Relaxed crystal structures

Ca2MnO4 (I4/mmm), relaxed in r2SCAN+U+rVV10:
{"group": "I4/mmm", "cell": {"a": 3.681, "c": 11.787}, "sites": [["Ca", "4e", 0, 0, 0.3547], ["Mn", "2a", 0, 0, 0], ["O", "4c", 0, 0.5, 0], ["O", "4e", 0, 0, 0.163]]}

CaLaMnO4 (P4/nmm), relaxed in r2SCAN+U+rVV10:
{"group": "P4/nmm", "origin": 2, "cell": {"a": 3.707, "c": 13.066}, "sites": [["Mn", "2c", 0.25, 0.25, 0.2311], ["Ca", "2c", 0.25, 0.25, 0.9062], ["La", "2c", 0.25, 0.25, 0.6123], ["O", "2c", 0.25, 0.25, 0.0757], ["O", "2c", 0.25, 0.25, 0.43], ["O", "4f", 0.75, 0.25, 0.2515]]}

CaMnScO4 (C2), relaxed in r2SCAN+U+rVV10:
{"group": "C2", "cell": {"a": 10.13, "b": 3.109, "c": 10.003, "beta": 87.94}, "sites": [["Ca", "4c", 0.394, 0.05, 0.237], ["Mn", "4c", 0.1371, 0.0599, 0.066], ["Sc", "4c", 0.1364, 0.0444, 0.4254], ["O", "4c", 0.0588, 0.0439, 0.2401], ["O", "4c", 0.2703, 0.593, 0.1038], ["O", "4c", 0.2705, 0.5444, 0.3863], ["O", "2a", 0, 0.4604, 0], ["O", "2b", 0, 0.545, 0.5]]}

CaMnInO4 (C2), relaxed in r2SCAN+U+rVV10:
{"group": "C2", "cell": {"a": 10.294, "b": 3.167, "c": 10.047, "beta": 87.46}, "sites": [["Ca", "4c", 0.3951, 0.05, 0.234], ["Mn", "4c", 0.1384, 0.0743, 0.0652], ["In", "4c", 0.137, 0.0427, 0.4229], ["O", "4c", 0.0545, 0.0465, 0.2359], ["O", "4c", 0.2673, 0.6105, 0.103], ["O", "4c", 0.2793, 0.5433, 0.3821], ["O", "2a", 0, 0.4496, 0], ["O", "2b", 0, 0.5434, 0.5]]}

CaMnInO4 (C2), relaxed in r2SCAN:
{"group": "C2", "cell": {"a": 10.329, "b": 3.182, "c": 10.057, "beta": 87.2}, "sites": [["Ca", "4c", 0.3964, 0.05, 0.2332], ["Mn", "4c", 0.1394, 0.082, 0.0653], ["In", "4c", 0.1374, 0.0419, 0.423], ["O", "4c", 0.0554, 0.0481, 0.2356], ["O", "4c", 0.2664, 0.6196, 0.102], ["O", "4c", 0.2793, 0.5425, 0.3821], ["O", "2a", 0, 0.4369, 0], ["O", "2b", 0, 0.5431, 0.5]]}

CaMnInO4 (P21), relaxed in r2SCAN+U+rVV10:
{"group": "P2_1", "cell": {"a": 3.168, "b": 10.037, "c": 5.275, "beta": 103.01}, "sites": [["Ca", "2a", 0.9266, 0.24, 0.7842], ["Mn", "2a", 0.6602, 0.0676, 0.2716], ["In", "2a", 0.3497, 0.9256, 0.7294], ["O", "2a", 0.5621, 0.2354, 0.1058], ["O", "2a", 0.3251, 0.1135, 0.5265], ["O", "2a", 0.7293, 0.8938, 0.4355], ["O", "2a", -0.0539, -0.0019, -0.0059]]}

CaMnInO4 (Imma), relaxed in r2SCAN+U+rVV10:
{"group": "Imma", "cell": {"a": 6.385, "b": 6.032, "c": 9.576}, "sites": [["Ca", "4e", 0, 0.25, 0.1163], ["Mn", "4b", 0, 0, 0.5], ["In", "4d", 0.25, 0.25, 0.75], ["O", "8h", 0, 0.5177, 0.2642], ["O", "8i", 0.2977, 0.25, 0.9864]]}
